Relaxed structures from a DFT study of the reaction O-H* + O-InMe2* → (O)2InMe* + CH4 (later ligand exchange; following O-H* + InMe3 → O-InMe2* + CH4; the grafted In is bonded to one O and one OH of the surface) on hydroxylated α-Al2O3(0001), with 15.3 bridging OH per nm²

They can include metastable forms and reference structures, such as a clean host or a free molecule. Learned potentials proposed many of the starting structures, and made any amorphous part.

A slab (Al49C2H26InO84), relaxed in r2SCAN+rVV10 with the first 35 atoms held:
162
Lattice="12.5758 0 0 -6.2879 10.891 0 0 0 22.5" pbc="T T F"
Al 0.001 0 6
Al 8.085 1.556 6
Al 3.594 3.112 6
Al -0.897 4.668 6
Al 7.187 6.224 6
Al 2.696 7.78 6
Al -1.796 9.335 6
O 11.002 0.59 6.137
O 1.299 1.069 6.137
O 3.871 1.453 6.137
O 6.511 2.146 6.137
O 9.383 2.625 6.137
O -0.621 3.009 6.137
O 2.019 3.702 6.137
O 4.892 4.181 6.137
O 7.464 4.565 6.137
O -2.472 5.258 6.137
O 0.401 5.737 6.137
O 2.972 6.121 6.137
O 5.612 6.814 6.137
O -4.091 7.293 6.137
O -1.519 7.677 6.137
O 1.121 8.369 6.137
O 3.994 8.848 6.137
O 6.565 9.233 6.137
O -3.37 9.925 6.137
O -0.498 10.404 6.137
O 2.074 10.789 6.137
Al 5.391 1.038 7.002
Al 0.899 2.594 7.002
Al 8.984 4.149 7.002
Al 4.492 5.705 7.002
Al 0.001 7.261 7.002
Al -4.491 8.817 7.002
Al 3.594 10.373 7.002
Al 2.695 0.519 7.281
Al 10.78 2.073 7.28
Al 6.289 3.631 7.279
Al 1.798 5.188 7.282
Al -2.694 6.743 7.279
Al 5.389 8.299 7.28
Al 0.9 9.853 7.28
O 4.275 0.066 8.282
O 6.788 0.559 8.277
O 9.598 0.932 8.277
O -0.214 1.62 8.278
O 2.298 2.119 8.286
O 5.106 2.49 8.283
O 7.868 3.176 8.279
O 10.38 3.671 8.273
O 0.619 4.044 8.281
O 3.378 4.73 8.282
O 5.889 5.223 8.279
O 8.698 5.6 8.277
O -1.117 6.289 8.275
O 1.4 6.783 8.278
O 4.208 7.154 8.279
O 6.971 7.845 8.279
O -3.092 8.339 8.278
O -0.285 8.713 8.277
O 2.478 9.4 8.278
O 4.993 9.894 8.276
O -4.774 10.27 8.279
Al 0.001 0 9.15
Al 8.087 1.552 9.149
Al -0.9 4.666 9.141
Al 7.188 6.222 9.149
Al 3.596 3.113 9.154
Al 2.698 7.781 9.163
Al -1.795 9.333 9.151
Al 5.389 1.035 9.611
Al 0.899 2.599 9.618
Al 8.979 4.147 9.608
Al 4.489 5.707 9.608
Al -0.003 7.264 9.608
Al -4.492 8.816 9.611
Al 3.59 10.367 9.611
O -0.634 3.225 10.447
O 0.201 5.628 10.448
O 8.361 0.118 10.462
O 11.187 0.474 10.465
O 1.116 0.969 10.471
O 3.866 1.675 10.466
O 6.697 2.03 10.464
O 9.195 2.517 10.463
O 2.212 3.603 10.498
O 4.701 4.08 10.485
O 7.463 4.786 10.463
O -2.293 5.143 10.464
O 2.974 6.33 10.465
O 5.803 6.699 10.459
O 8.303 7.187 10.465
O -1.521 7.898 10.46
O 1.304 8.254 10.463
O 3.8 8.74 10.461
O 6.565 9.458 10.46
O -3.186 9.81 10.47
O -0.683 10.298 10.466
Al 2.696 0.509 11.388
Al 10.779 2.067 11.382
Al 6.3 3.625 11.379
Al 1.766 5.224 11.386
Al -2.686 6.738 11.389
Al 5.384 8.299 11.372
Al 0.907 9.844 11.385
Al 12.554 0.018 11.723
Al 8.065 1.571 11.721
Al 3.577 3.107 11.726
Al -0.926 4.674 11.703
Al 7.168 6.249 11.718
Al -1.812 9.349 11.723
Al 2.646 7.763 11.757
O 0.625 4.177 12.521
O 4.24 7.325 12.536
O 6.944 0.438 12.613
H 4.834 0.586 12.64
O 9.606 1.097 12.564
O -0.423 1.54 12.625
O 2.461 1.997 12.636
H 0.324 2.162 12.638
O 5.131 2.638 12.552
O 7.663 3.096 12.626
O -2.046 3.55 12.604
H 8.42 3.707 12.649
O 6.037 5.112 12.607
H 4.082 5.193 12.595
O 8.706 5.766 12.57
O -1.304 6.194 12.621
O 1.593 6.612 12.64
H -0.526 6.783 12.64
O 6.765 7.767 12.622
O -2.931 8.214 12.615
H 7.516 8.382 12.649
O -0.269 8.875 12.564
O 2.273 9.311 12.635
O 5.139 9.779 12.605
H 3.039 9.909 12.648
O -4.766 10.434 12.568
O -2.215 10.871 12.628
O 3.275 4.647 12.719
H 7.355 0.138 13.427
H 2.88 1.677 13.44
H -1.664 3.272 13.44
H 6.43 4.821 13.433
H 4.437 7.569 13.439
H -2.523 7.926 13.435
H 5.521 9.485 13.435
H 9.779 1.356 13.468
H 5.343 2.819 13.467
H 0.664 4.364 13.462
H 8.863 6.038 13.474
H -0.095 9.122 13.471
H -4.608 10.687 13.477
In 2.366 5.865 14.411
H 1.07 3.523 15.243
H 4.868 6.674 15.26
H 3.745 8.049 15.348
H -0.067 4.885 15.357
C 0.972 4.579 15.508
C 3.855 6.978 15.532
H 1.199 4.677 16.57
H 3.722 6.805 16.6

A slab (Al49C2H26InO84), relaxed in r2SCAN+rVV10 with the first 35 atoms held:
162
Lattice="12.5758 0 0 -6.2879 10.891 0 0 0 22.5" pbc="T T F"
Al 0.001 0 6
Al 8.085 1.556 6
Al 3.594 3.112 6
Al -0.897 4.668 6
Al 7.187 6.224 6
Al 2.696 7.78 6
Al -1.796 9.335 6
O 11.002 0.59 6.137
O 1.299 1.069 6.137
O 3.871 1.453 6.137
O 6.511 2.146 6.137
O 9.383 2.625 6.137
O -0.621 3.009 6.137
O 2.019 3.702 6.137
O 4.892 4.181 6.137
O 7.464 4.565 6.137
O -2.472 5.258 6.137
O 0.401 5.737 6.137
O 2.972 6.121 6.137
O 5.612 6.814 6.137
O -4.091 7.293 6.137
O -1.519 7.677 6.137
O 1.121 8.369 6.137
O 3.994 8.848 6.137
O 6.565 9.233 6.137
O -3.37 9.925 6.137
O -0.498 10.404 6.137
O 2.074 10.789 6.137
Al 5.391 1.038 7.002
Al 0.899 2.594 7.002
Al 8.984 4.149 7.002
Al 4.492 5.705 7.002
Al 0.001 7.261 7.002
Al -4.491 8.817 7.002
Al 3.594 10.373 7.002
Al 2.695 0.519 7.28
Al 10.781 2.076 7.284
Al 6.288 3.63 7.28
Al 1.797 5.185 7.282
Al -2.693 6.742 7.281
Al 5.391 8.3 7.279
Al 0.899 9.854 7.279
O 4.277 0.064 8.276
O 6.792 0.559 8.28
O 9.595 0.933 8.284
O -0.217 1.623 8.281
O 2.297 2.115 8.278
O 5.106 2.488 8.281
O 7.867 3.178 8.285
O 10.381 3.671 8.281
O 0.615 4.044 8.28
O 3.379 4.73 8.277
O 5.89 5.225 8.278
O 8.697 5.598 8.28
O -1.113 6.287 8.28
O 1.401 6.783 8.277
O 4.209 7.156 8.277
O 6.97 7.845 8.278
O -3.092 8.337 8.273
O -0.28 8.711 8.275
O 2.479 9.404 8.275
O 4.991 9.896 8.279
O -4.774 10.268 8.277
Al 7.186 6.224 9.146
Al 2.697 7.783 9.137
Al -1.791 9.329 9.14
Al 0.003 0.003 9.155
Al 8.085 1.555 9.155
Al 3.588 3.112 9.151
Al -0.893 4.667 9.156
Al 5.386 1.036 9.606
Al 0.898 2.6 9.62
Al 8.98 4.149 9.613
Al 4.49 5.7 9.608
Al 0.008 7.253 9.617
Al -4.494 8.818 9.605
Al 3.593 10.375 9.615
O 8.367 0.107 10.486
O 11.185 0.483 10.471
O 1.112 0.962 10.467
O 3.865 1.665 10.459
O 6.695 2.026 10.471
O 9.191 2.518 10.472
O -0.623 3.232 10.471
O 2.198 3.59 10.481
O 4.703 4.071 10.469
O 7.455 4.789 10.474
O -2.292 5.144 10.47
O 0.214 5.628 10.473
O 2.97 6.317 10.452
O 5.798 6.704 10.463
O 8.307 7.185 10.456
O -1.516 7.898 10.456
O 1.317 8.269 10.458
O 3.796 8.744 10.465
O 6.565 9.463 10.455
O -3.185 9.808 10.458
O -0.681 10.299 10.456
Al 2.691 0.499 11.386
Al 10.78 2.075 11.396
Al 6.28 3.626 11.378
Al -2.685 6.738 11.386
Al 5.396 8.326 11.381
Al 0.897 9.842 11.376
Al 1.795 5.202 11.474
Al 12.555 0.03 11.735
Al 8.064 1.58 11.731
Al 3.554 3.091 11.712
Al -0.916 4.685 11.725
Al 7.179 6.26 11.707
Al 2.7 7.713 11.679
Al -1.818 9.348 11.7
O 6.963 0.419 12.619
H 4.817 0.595 12.637
O 9.598 1.111 12.585
O -0.423 1.551 12.633
O 2.435 1.963 12.601
O 5.116 2.649 12.554
O 7.639 3.114 12.627
O -2.052 3.56 12.61
O 0.608 4.218 12.609
O 5.992 5.165 12.622
O 8.7 5.768 12.573
O -1.313 6.212 12.625
O 1.603 6.667 12.634
H -0.54 6.804 12.623
O 4.258 7.435 12.582
O 6.783 7.782 12.602
O -2.934 8.22 12.601
H 7.533 8.4 12.635
O -0.273 8.895 12.555
O 5.121 9.806 12.592
O -4.769 10.415 12.56
O -2.214 10.861 12.621
H 0.324 2.172 12.668
H 8.396 3.725 12.657
O 3.16 4.566 12.666
H 3.969 5.083 12.724
O 2.301 9.226 12.729
H 3.096 9.797 12.761
H 4.681 6.626 12.882
H 2.8 1.703 13.449
H -1.654 3.287 13.44
H -2.541 7.95 13.435
H 5.419 9.427 13.423
H 7.351 0.161 13.458
H 9.775 1.386 13.484
H 5.287 2.856 13.472
H 0.772 4.597 13.475
H 6.379 4.883 13.457
H 8.855 6.052 13.474
H -0.233 9.232 13.452
H -4.596 10.644 13.473
In 1.891 7.618 14.458
H -0.79 7.699 15.063
H 3.948 6.052 15.243
H 4.489 7.733 15.315
H -0.133 9.309 15.433
C 0.064 8.234 15.482
C 3.668 7.059 15.558
H 0.153 7.977 16.538
H 3.497 7.063 16.635

A slab (Al49C2H26InO84), relaxed in r2SCAN+rVV10 with the first 35 atoms held:
162
Lattice="12.5758 0 0 -6.2879 10.891 0 0 0 22.5" pbc="T T F"
Al 0.001 0 6
Al 8.085 1.556 6
Al 3.594 3.112 6
Al -0.897 4.668 6
Al 7.187 6.224 6
Al 2.696 7.78 6
Al -1.796 9.335 6
O 11.002 0.59 6.137
O 1.299 1.069 6.137
O 3.871 1.453 6.137
O 6.511 2.146 6.137
O 9.383 2.625 6.137
O -0.621 3.009 6.137
O 2.019 3.702 6.137
O 4.892 4.181 6.137
O 7.464 4.565 6.137
O -2.472 5.258 6.137
O 0.401 5.737 6.137
O 2.972 6.121 6.137
O 5.612 6.814 6.137
O -4.091 7.293 6.137
O -1.519 7.677 6.137
O 1.121 8.369 6.137
O 3.994 8.848 6.137
O 6.565 9.233 6.137
O -3.37 9.925 6.137
O -0.498 10.404 6.137
O 2.074 10.788 6.137
Al 5.39 1.038 7.002
Al 0.899 2.594 7.002
Al 8.984 4.149 7.002
Al 4.492 5.705 7.002
Al 0.001 7.261 7.002
Al -4.49 8.817 7.002
Al 3.594 10.373 7.002
Al 2.695 0.518 7.279
Al 10.781 2.076 7.282
Al 6.291 3.632 7.28
Al 1.795 5.187 7.282
Al -2.693 6.741 7.281
Al 5.39 8.299 7.282
Al 0.899 9.854 7.279
O 4.277 0.066 8.279
O 6.79 0.56 8.278
O 9.599 0.933 8.278
O -0.215 1.62 8.278
O 2.298 2.117 8.279
O 5.109 2.492 8.279
O 7.868 3.177 8.28
O 10.381 3.671 8.278
O 0.616 4.044 8.283
O 3.378 4.733 8.283
O 5.888 5.226 8.282
O 8.698 5.6 8.279
O -1.116 6.29 8.278
O 1.4 6.781 8.276
O 4.206 7.154 8.284
O 6.969 7.844 8.282
O -3.093 8.339 8.277
O -0.284 8.713 8.275
O 2.482 9.402 8.277
O 4.993 9.893 8.279
O -4.774 10.268 8.278
Al 8.09 1.556 9.15
Al 3.595 3.111 9.14
Al 2.691 7.779 9.149
Al -1.795 9.333 9.148
Al 0.002 0 9.15
Al -0.903 4.668 9.166
Al 7.187 6.221 9.153
Al 5.396 1.035 9.606
Al 0.895 2.601 9.615
Al 8.986 4.151 9.613
Al 4.485 5.709 9.617
Al -0.004 7.264 9.608
Al -4.494 8.814 9.61
Al 3.594 10.371 9.611
O 0.2 5.633 10.45
O 1.311 8.269 10.445
O 8.363 0.119 10.462
O 11.188 0.476 10.468
O 1.116 0.968 10.463
O 3.875 1.675 10.452
O 6.698 2.033 10.466
O 9.196 2.518 10.465
O -0.625 3.226 10.459
O 2.218 3.595 10.481
O 4.706 4.082 10.484
O 7.463 4.788 10.465
O -2.287 5.137 10.475
O 2.966 6.327 10.481
O 5.796 6.7 10.473
O 8.298 7.185 10.465
O -1.521 7.902 10.462
O 3.814 8.739 10.466
O 6.567 9.458 10.466
O -3.187 9.813 10.462
O -0.683 10.299 10.464
Al 2.696 0.514 11.369
Al 10.779 2.077 11.382
Al 6.305 3.63 11.388
Al 1.74 5.182 11.393
Al -2.691 6.729 11.384
Al 5.399 8.298 11.393
Al 0.902 9.847 11.382
Al 12.557 0.026 11.724
Al 8.067 1.57 11.72
Al 3.602 3.115 11.694
Al 7.165 6.244 11.726
Al 2.688 7.8 11.713
Al -1.821 9.351 11.718
Al -0.885 4.677 11.766
O 1.53 6.696 12.527
O 6.942 0.439 12.61
H 4.834 0.592 12.633
O 9.607 1.094 12.566
O -0.421 1.552 12.621
O 2.477 2.008 12.604
H 0.304 2.201 12.613
O 5.13 2.645 12.559
O 7.67 3.094 12.629
O -2.047 3.551 12.617
O 0.636 4.253 12.605
O 6.042 5.105 12.621
O 8.703 5.764 12.57
O -1.331 6.221 12.623
H -0.582 6.84 12.626
O 4.219 7.314 12.578
O 6.769 7.767 12.63
O -2.951 8.225 12.603
H 7.53 8.373 12.65
O -0.281 8.883 12.573
O 2.276 9.316 12.624
O 5.149 9.78 12.614
O -4.762 10.452 12.566
O -2.217 10.881 12.619
H 8.429 3.702 12.653
O 3.185 4.609 12.723
H 3.022 9.938 12.651
H 3.907 5.269 12.775
H 7.344 0.152 13.434
H 2.89 1.649 13.394
H -1.651 3.261 13.443
H 6.46 4.818 13.436
H -2.56 7.94 13.432
H 5.548 9.497 13.441
H 9.774 1.358 13.471
H 5.323 2.861 13.47
H 8.878 6.022 13.475
H 1.564 6.606 13.481
H 4.361 7.607 13.478
H -0.132 9.178 13.471
H -4.591 10.697 13.476
In 1.674 4.203 14.381
H 1.071 1.628 15.034
H 2.518 6.728 15.292
H 0.749 6.644 15.376
H 2.766 1.914 15.494
C 1.759 2.34 15.492
C 1.672 6.078 15.526
H 1.469 2.505 16.53
H 1.736 5.825 16.585

A slab (Al49CH22InO84), relaxed in r2SCAN+rVV10 with the first 35 atoms held:
157
Lattice="12.5758 0 0 -6.2879 10.891 0 0 0 22.5" pbc="T T F"
Al 0.001 0 6
Al 8.085 1.556 6
Al 3.594 3.112 6
Al -0.897 4.668 6
Al 7.187 6.224 6
Al 2.696 7.78 6
Al -1.796 9.335 6
O 11.002 0.59 6.137
O 1.299 1.069 6.137
O 3.871 1.453 6.137
O 6.511 2.146 6.137
O 9.383 2.625 6.137
O -0.621 3.009 6.137
O 2.019 3.702 6.137
O 4.892 4.181 6.137
O 7.464 4.565 6.137
O -2.472 5.258 6.137
O 0.401 5.737 6.137
O 2.972 6.121 6.137
O 5.612 6.814 6.137
O -4.091 7.293 6.137
O -1.519 7.677 6.137
O 1.121 8.369 6.137
O 3.994 8.848 6.137
O 6.565 9.233 6.137
O -3.37 9.925 6.137
O -0.498 10.404 6.137
O 2.074 10.788 6.137
Al 5.39 1.038 7.002
Al 0.899 2.594 7.002
Al 8.984 4.149 7.002
Al 4.492 5.705 7.002
Al 0.001 7.261 7.002
Al -4.49 8.817 7.002
Al 3.594 10.373 7.002
Al 2.693 0.521 7.279
Al 10.782 2.075 7.283
Al 6.291 3.631 7.279
Al 1.795 5.188 7.284
Al -2.693 6.74 7.279
Al 5.389 8.3 7.281
Al 0.902 9.853 7.28
O 4.273 0.068 8.282
O 6.79 0.56 8.275
O 9.602 0.93 8.276
O -0.214 1.622 8.282
O 2.298 2.117 8.28
O 5.106 2.488 8.278
O 7.87 3.175 8.28
O 10.382 3.673 8.276
O 0.617 4.046 8.286
O 3.374 4.733 8.283
O 5.89 5.226 8.274
O 8.698 5.602 8.274
O -1.117 6.293 8.279
O 1.398 6.784 8.276
O 4.206 7.154 8.282
O 6.97 7.845 8.28
O -3.094 8.34 8.278
O -0.284 8.713 8.277
O 2.481 9.398 8.28
O 4.996 9.89 8.279
O -4.776 10.27 8.285
Al 8.096 1.551 9.149
Al 3.59 3.112 9.142
Al 7.187 6.218 9.141
Al -1.793 9.334 9.139
Al 12.572 0.003 9.164
Al -0.899 4.67 9.165
Al 2.692 7.775 9.159
Al 5.398 1.04 9.6
Al 0.885 2.611 9.625
Al 8.993 4.139 9.61
Al 4.477 5.714 9.613
Al -0.001 7.261 9.613
Al -4.5 8.817 9.602
Al 3.598 10.368 9.614
O 8.359 0.114 10.455
O 11.198 0.463 10.462
O 1.121 0.982 10.476
O 3.878 1.688 10.462
O 6.7 2.03 10.46
O 9.202 2.507 10.465
O -0.639 3.235 10.463
O 2.208 3.583 10.5
O 4.723 4.08 10.453
O 7.469 4.784 10.455
O -2.293 5.152 10.458
O 0.202 5.643 10.461
O 2.963 6.341 10.474
O 5.797 6.697 10.465
O 8.292 7.191 10.465
O -1.532 7.912 10.466
O 1.305 8.261 10.463
O 3.813 8.74 10.472
O 6.579 9.452 10.479
O -3.19 9.817 10.466
O -0.682 10.3 10.456
Al 2.703 0.527 11.326
Al 10.803 2.055 11.414
Al 6.313 3.621 11.374
Al -2.702 6.737 11.36
Al 5.399 8.294 11.391
Al 0.909 9.846 11.379
Al 1.759 5.187 11.452
Al 8.068 1.569 11.717
Al 3.63 3.185 11.699
Al -0.903 4.703 11.748
Al 7.151 6.213 11.707
Al 2.683 7.793 11.734
Al -1.804 9.365 11.703
Al -0.012 0.024 11.758
O 4.104 0.02 12.593
O 6.927 0.442 12.596
H 4.897 0.587 12.586
O 9.585 1.074 12.557
O -0.479 1.502 12.629
O 5.145 2.655 12.553
O 7.679 3.098 12.617
O 10.486 3.578 12.576
H 8.446 3.695 12.606
O 0.596 4.338 12.624
O 3.188 4.663 12.637
O 6.044 5.087 12.604
O 8.702 5.789 12.558
O -1.37 6.254 12.613
O 1.529 6.706 12.595
H -0.592 6.837 12.65
O 4.228 7.311 12.57
O 6.765 7.719 12.645
H 7.604 8.196 12.642
O -3.007 8.302 12.621
O -0.288 8.884 12.567
O 2.275 9.325 12.623
O 5.175 9.742 12.624
H 3.016 9.953 12.632
O -4.722 10.609 12.633
O 2.586 2.029 12.703
H 3.908 5.314 12.675
H -4.312 9.787 12.919
H 3.126 1.495 13.307
H 7.313 0.164 13.43
H 6.453 4.806 13.426
H -2.608 7.986 13.438
H 9.85 1.207 13.465
H 5.305 2.935 13.453
H 10.598 3.417 13.513
H 8.876 6.016 13.469
H 1.73 6.363 13.467
H 4.379 7.568 13.479
H -0.11 9.132 13.473
H 5.563 9.474 13.459
In 0.792 2.654 13.706
C 1.019 2.499 15.83
H 1.615 1.618 16.066
H 1.518 3.384 16.221
H 0.049 2.398 16.316

A slab (Al49CH22InO84), relaxed in r2SCAN+rVV10 with the first 35 atoms held:
157
Lattice="12.5758 0 0 -6.2879 10.891 0 0 0 22.5" pbc="T T F"
Al 0.001 0 6
Al 8.085 1.556 6
Al 3.594 3.112 6
Al -0.897 4.668 6
Al 7.187 6.224 6
Al 2.696 7.78 6
Al -1.796 9.335 6
O 11.002 0.59 6.137
O 1.299 1.069 6.137
O 3.871 1.453 6.137
O 6.511 2.146 6.137
O 9.383 2.625 6.137
O -0.621 3.009 6.137
O 2.019 3.702 6.137
O 4.892 4.181 6.137
O 7.464 4.565 6.137
O -2.472 5.258 6.137
O 0.401 5.737 6.137
O 2.972 6.121 6.137
O 5.612 6.814 6.137
O -4.091 7.293 6.137
O -1.519 7.677 6.137
O 1.121 8.369 6.137
O 3.994 8.848 6.137
O 6.565 9.233 6.137
O -3.37 9.925 6.137
O -0.498 10.404 6.137
O 2.074 10.788 6.137
Al 5.39 1.038 7.002
Al 0.899 2.594 7.002
Al 8.984 4.149 7.002
Al 4.492 5.705 7.002
Al 0.001 7.261 7.002
Al -4.49 8.817 7.002
Al 3.594 10.373 7.002
Al 2.693 0.521 7.279
Al 10.782 2.075 7.284
Al 6.291 3.631 7.279
Al 1.795 5.188 7.284
Al -2.693 6.74 7.279
Al 5.389 8.299 7.281
Al 0.902 9.853 7.28
O 4.274 0.068 8.282
O 6.79 0.56 8.275
O 9.602 0.93 8.275
O -0.213 1.622 8.282
O 2.298 2.117 8.28
O 5.106 2.489 8.277
O 7.87 3.175 8.28
O 10.382 3.673 8.276
O 0.617 4.046 8.285
O 3.374 4.733 8.283
O 5.89 5.226 8.274
O 8.698 5.602 8.275
O -1.117 6.293 8.279
O 1.399 6.784 8.276
O 4.206 7.154 8.282
O 6.97 7.845 8.28
O -3.094 8.34 8.278
O -0.284 8.713 8.277
O 2.481 9.398 8.28
O 4.997 9.89 8.279
O -4.776 10.27 8.285
Al 8.096 1.551 9.149
Al 3.59 3.112 9.142
Al 7.187 6.218 9.141
Al -1.792 9.334 9.139
Al 12.572 0.003 9.164
Al -0.899 4.671 9.165
Al 2.692 7.775 9.159
Al 5.398 1.04 9.601
Al 0.885 2.611 9.625
Al 8.994 4.139 9.61
Al 4.477 5.714 9.613
Al -0.001 7.261 9.613
Al -4.5 8.817 9.602
Al 3.598 10.368 9.614
O 8.359 0.114 10.455
O 11.198 0.464 10.462
O 1.122 0.983 10.477
O 3.878 1.688 10.462
O 6.7 2.03 10.46
O 9.202 2.507 10.465
O -0.639 3.235 10.463
O 2.209 3.583 10.5
O 4.724 4.081 10.453
O 7.469 4.784 10.455
O -2.292 5.153 10.458
O 0.202 5.643 10.461
O 2.963 6.341 10.474
O 5.798 6.697 10.465
O 8.293 7.191 10.465
O -1.531 7.912 10.466
O 1.305 8.261 10.463
O 3.813 8.74 10.472
O 6.579 9.452 10.479
O -3.19 9.817 10.466
O -0.681 10.3 10.456
Al 2.703 0.527 11.326
Al 10.803 2.055 11.414
Al 6.313 3.621 11.373
Al -2.702 6.737 11.36
Al 5.399 8.294 11.391
Al 0.909 9.846 11.379
Al 1.76 5.187 11.452
Al 8.068 1.569 11.718
Al 3.63 3.185 11.699
Al -0.903 4.704 11.748
Al 7.151 6.214 11.707
Al 2.683 7.793 11.733
Al -1.804 9.365 11.703
Al -0.012 0.025 11.758
O 4.104 0.02 12.593
O 6.927 0.442 12.596
H 4.898 0.586 12.586
O 9.585 1.074 12.557
O -0.479 1.502 12.629
O 5.145 2.655 12.553
O 7.679 3.098 12.617
O 10.487 3.579 12.576
H 8.446 3.696 12.605
O 0.596 4.339 12.624
O 3.188 4.663 12.636
O 6.045 5.088 12.605
O 8.702 5.789 12.558
O -1.369 6.254 12.613
O 1.529 6.706 12.594
H -0.592 6.837 12.65
O 4.228 7.311 12.569
O 6.766 7.719 12.645
H 7.604 8.197 12.641
O -3.006 8.301 12.621
O -0.288 8.884 12.567
O 2.275 9.325 12.623
O 5.175 9.742 12.624
H 3.016 9.953 12.632
O -4.722 10.609 12.633
O 2.586 2.03 12.703
H 3.908 5.315 12.675
H -4.313 9.788 12.921
H 3.127 1.496 13.308
H 7.311 0.165 13.431
H 6.457 4.805 13.425
H -2.605 7.985 13.437
H 9.852 1.204 13.465
H 5.305 2.937 13.453
H 10.593 3.419 13.513
H 8.873 6.022 13.47
H 1.729 6.364 13.467
H 4.379 7.567 13.479
H -0.112 9.134 13.473
H 5.564 9.473 13.459
In 0.791 2.654 13.706
C 1.021 2.507 15.83
H 1.17 1.466 16.114
H 1.883 3.092 16.148
H 0.138 2.887 16.343

A slab (Al49CH22InO84), relaxed in r2SCAN+rVV10 with the first 35 atoms held:
157
Lattice="12.5758 0 0 -6.2879 10.891 0 0 0 22.5" pbc="T T F"
Al 0.001 0 6
Al 8.085 1.556 6
Al 3.594 3.112 6
Al -0.897 4.668 6
Al 7.187 6.224 6
Al 2.696 7.78 6
Al -1.796 9.335 6
O 11.002 0.59 6.137
O 1.299 1.069 6.137
O 3.871 1.453 6.137
O 6.511 2.146 6.137
O 9.383 2.625 6.137
O -0.621 3.009 6.137
O 2.019 3.702 6.137
O 4.892 4.181 6.137
O 7.464 4.565 6.137
O -2.472 5.258 6.137
O 0.401 5.737 6.137
O 2.972 6.121 6.137
O 5.612 6.814 6.137
O -4.091 7.293 6.137
O -1.519 7.677 6.137
O 1.121 8.369 6.137
O 3.994 8.848 6.137
O 6.565 9.233 6.137
O -3.37 9.925 6.137
O -0.498 10.404 6.137
O 2.074 10.788 6.137
Al 5.39 1.038 7.002
Al 0.899 2.594 7.002
Al 8.984 4.149 7.002
Al 4.492 5.705 7.002
Al 0.001 7.261 7.002
Al -4.49 8.817 7.002
Al 3.594 10.373 7.002
Al 2.693 0.521 7.279
Al 10.782 2.075 7.283
Al 6.291 3.631 7.279
Al 1.795 5.188 7.284
Al -2.693 6.74 7.279
Al 5.389 8.3 7.281
Al 0.902 9.853 7.28
O 4.274 0.068 8.282
O 6.79 0.56 8.275
O 9.602 0.93 8.276
O -0.213 1.622 8.282
O 2.298 2.117 8.28
O 5.106 2.489 8.277
O 7.87 3.175 8.28
O 10.382 3.673 8.276
O 0.617 4.046 8.286
O 3.374 4.733 8.283
O 5.89 5.226 8.274
O 8.698 5.602 8.275
O -1.117 6.293 8.279
O 1.398 6.784 8.276
O 4.206 7.154 8.282
O 6.97 7.845 8.28
O -3.094 8.34 8.278
O -0.284 8.713 8.277
O 2.481 9.398 8.28
O 4.997 9.89 8.279
O -4.776 10.27 8.285
Al 8.096 1.551 9.149
Al 3.59 3.112 9.142
Al 7.187 6.218 9.141
Al -1.793 9.334 9.139
Al 12.572 0.003 9.164
Al -0.899 4.67 9.165
Al 2.692 7.775 9.159
Al 5.398 1.04 9.6
Al 0.885 2.611 9.625
Al 8.994 4.139 9.61
Al 4.477 5.714 9.613
Al -0.001 7.261 9.613
Al -4.5 8.817 9.602
Al 3.598 10.368 9.614
O 8.36 0.114 10.456
O 11.198 0.464 10.463
O 1.121 0.983 10.477
O 3.878 1.688 10.462
O 6.7 2.03 10.46
O 9.202 2.507 10.465
O -0.639 3.235 10.463
O 2.208 3.583 10.501
O 4.724 4.081 10.453
O 7.469 4.784 10.455
O -2.292 5.152 10.458
O 0.202 5.643 10.461
O 2.963 6.341 10.474
O 5.797 6.697 10.465
O 8.292 7.191 10.465
O -1.532 7.912 10.466
O 1.305 8.261 10.463
O 3.813 8.74 10.472
O 6.579 9.452 10.479
O -3.19 9.817 10.466
O -0.681 10.3 10.456
Al 2.703 0.527 11.326
Al 10.803 2.055 11.414
Al 6.313 3.621 11.374
Al -2.702 6.737 11.36
Al 5.399 8.294 11.391
Al 0.909 9.846 11.379
Al 1.759 5.187 11.452
Al 8.068 1.569 11.717
Al 3.63 3.185 11.699
Al -0.903 4.703 11.748
Al 7.151 6.214 11.707
Al 2.683 7.793 11.734
Al -1.804 9.365 11.703
Al -0.012 0.025 11.758
O 4.105 0.02 12.593
O 6.927 0.442 12.596
H 4.898 0.586 12.586
O 9.585 1.074 12.558
O -0.479 1.502 12.629
O 5.145 2.655 12.553
O 7.679 3.098 12.618
O 10.486 3.578 12.577
H 8.446 3.695 12.606
O 0.596 4.339 12.625
O 3.188 4.663 12.637
O 6.044 5.088 12.605
O 8.702 5.789 12.558
O -1.37 6.254 12.613
O 1.529 6.706 12.595
H -0.592 6.837 12.65
O 4.228 7.311 12.57
O 6.765 7.719 12.646
H 7.604 8.197 12.642
O -3.006 8.302 12.621
O -0.288 8.884 12.567
O 2.275 9.325 12.623
O 5.175 9.743 12.624
H 3.016 9.954 12.633
O -4.722 10.609 12.633
O 2.586 2.029 12.702
H 3.908 5.315 12.675
H -4.312 9.787 12.919
H 3.127 1.495 13.307
H 7.311 0.165 13.431
H 6.454 4.807 13.426
H -2.607 7.986 13.438
H 9.849 1.209 13.465
H 5.307 2.934 13.453
H 10.601 3.415 13.512
H 8.876 6.016 13.47
H 1.73 6.363 13.467
H 4.379 7.567 13.479
H -0.109 9.13 13.473
H 5.562 9.474 13.459
In 0.793 2.654 13.705
C 1.034 2.494 15.828
H 1.204 1.452 16.097
H 1.889 3.09 16.146
H 0.148 2.852 16.35
